Relaxed structures: Fm-3m TiN(100) on Pm-3m FeRh(100)

1 cell of TiN(100) on 1 of FeRh(100), with [01-1] along [010]; the film is strained by −0.3% and −0.3% in the plane and +0.3% along its normal. The learned potential PET-MAD placed the film on the substrate, for up to three pairs of terminations. DFT then relaxed up to 6 Å on each side of the interface, with the rest of the substrate held and the rest of the film rigid, and the same atoms of each slab alone.

The interface (4 Fe, 6 N, 4 Rh and 6 Ti atoms), relaxed in r2SCAN+rVV10:
20
Lattice="2.9844 0 0 0 2.9844 0 0 0 36" pbc="T T F"
Rh 1.492 1.492 6.522
Fe 0 0 8.014
Rh 1.492 1.492 9.506
Fe 0 0 10.999
Rh 1.492 1.492 12.507
Fe 2.984 0 14.002
Rh 1.491 1.492 15.493
Fe 2.983 0 16.948
Ti 1.491 1.493 18.79
N 2.983 0.001 18.896
N 1.491 1.493 20.928
Ti 2.983 0.001 20.969
N 2.983 0.001 23.077
Ti 1.491 1.493 23.075
Ti 2.982 0.001 25.196
N 1.492 1.492 25.166
N 0 0 27.298
Ti 1.49 1.492 27.277
Ti 0 2.984 29.281
N 1.494 1.493 29.467

The strained slab of Fm-3m TiN(100) alone (6 N and 6 Ti atoms), relaxed in r2SCAN+rVV10:
12
Lattice="2.9844 0 0 0 2.9844 0 0 0 24" pbc="T T F"
N 0.002 0.001 6.689
Ti 1.495 1.494 6.861
N 1.495 1.494 8.829
Ti 0.002 0.002 8.892
Ti 1.495 1.494 10.935
N 0.003 0.001 10.982
N 1.496 1.493 13.045
Ti 0.002 0.002 13.075
N 0.004 0.001 15.177
Ti 1.494 1.492 15.157
Ti 0.004 0 17.161
N 1.498 1.494 17.346
